Relaxed surfaces of Mn2O3 (Pbcn)

Miller indices refer to the conventional cell with roughly a = 7.5 Å, b = 5.0 Å, c = 5.2 Å. A slab's termination, or an adsorbate's site, needn't be the most stable one. Unless it was free, the lattice is the bulk crystal's, which may come from another functional.

A (310) slab (40 Mn and 60 O atoms), relaxed in r2SCAN with the first 32 atoms held:
100
Lattice="5.0546 0 0 0 16.4787 0 0 0 25.6561" pbc="T T F"
Mn 2.715 1.357 10.696
O 4.401 5.015 10.702
Mn 4.867 9.596 10.696
O 3.181 13.254 10.702
Mn 2.715 4.525 11.436
Mn 4.867 12.764 11.436
Mn 2.34 7.549 11.86
Mn 0.187 15.788 11.86
O 1.874 1.596 12.646
Mn 0.187 2.477 12.6
O 0.654 7.059 12.594
O 0.654 9.835 12.646
Mn 2.34 10.716 12.6
O 1.874 15.298 12.594
O 1.264 4.167 12.711
O 1.264 12.406 12.711
O 3.791 3.755 12.945
O 3.791 11.994 12.945
O 3.181 6.326 13.01
O 4.401 14.566 13.01
O 4.401 0.863 13.062
Mn 4.867 5.445 13.056
O 3.181 9.103 13.062
Mn 2.715 13.684 13.056
Mn 2.715 0.373 13.796
Mn 4.867 8.613 13.796
Mn 2.34 3.397 14.22
Mn 0.187 11.637 14.22
O 0.654 2.907 14.954
Mn 2.34 6.565 14.96
O 1.874 11.147 14.954
Mn 0.187 14.804 14.96
Mn 0.383 7.927 7.75
Mn 2.145 16.166 7.75
O 1.086 1.315 7.83
O 1.995 7.063 7.781
O 1.441 9.554 7.83
O 0.533 15.302 7.781
O 3.478 0.987 8.044
Mn 2.466 2.627 8.034
O 1.4 4.169 7.993
O 4.104 9.226 8.043
Mn 0.061 10.866 8.034
O 1.127 12.408 7.993
O 3.848 3.851 8.203
O 3.734 12.09 8.203
Mn 2.818 5.48 8.282
Mn 4.763 13.72 8.282
O 4.468 6.488 8.383
O 3.113 14.727 8.383
Mn 4.936 0.428 9.037
Mn 2.645 8.667 9.037
Mn 0.211 3.554 9.414
Mn 2.316 11.793 9.414
O 1.889 2.956 10.218
O 0.639 11.195 10.218
O 1.294 0.054 10.313
O 1.879 5.75 10.307
Mn 0.174 6.598 10.264
O 1.234 8.294 10.313
O 0.648 13.989 10.307
Mn 2.353 14.837 10.264
O 4.413 2.234 10.55
O 3.784 7.946 10.581
O 3.169 10.473 10.55
O 3.798 16.185 10.581
O 0.641 5.688 15.106
O 1.257 8.216 15.075
O 1.886 13.928 15.106
O 1.271 16.455 15.075
O 3.176 2.172 15.349
O 3.761 7.868 15.343
O 4.406 10.412 15.349
O 3.821 16.107 15.343
Mn 4.881 1.324 15.392
O 3.166 4.966 15.438
Mn 2.701 9.563 15.392
O 4.416 13.205 15.438
Mn 4.843 4.368 16.242
Mn 2.739 12.608 16.242
Mn 0.118 7.494 16.619
Mn 2.409 15.734 16.619
O 0.586 1.434 17.273
O 1.941 9.673 17.273
Mn 2.236 2.442 17.374
Mn 0.291 10.681 17.374
O 1.207 4.071 17.453
O 1.321 12.31 17.453
Mn 2.588 5.295 17.622
O 1.577 6.935 17.613
Mn 4.994 13.535 17.622
O 0.951 15.174 17.613
O 3.654 3.753 17.663
O 3.928 11.992 17.663
O 3.969 6.607 17.826
O 3.613 14.846 17.826
O 3.06 0.859 17.875
Mn 2.91 8.235 17.906
O 4.522 9.099 17.875
Mn 4.672 16.474 17.906
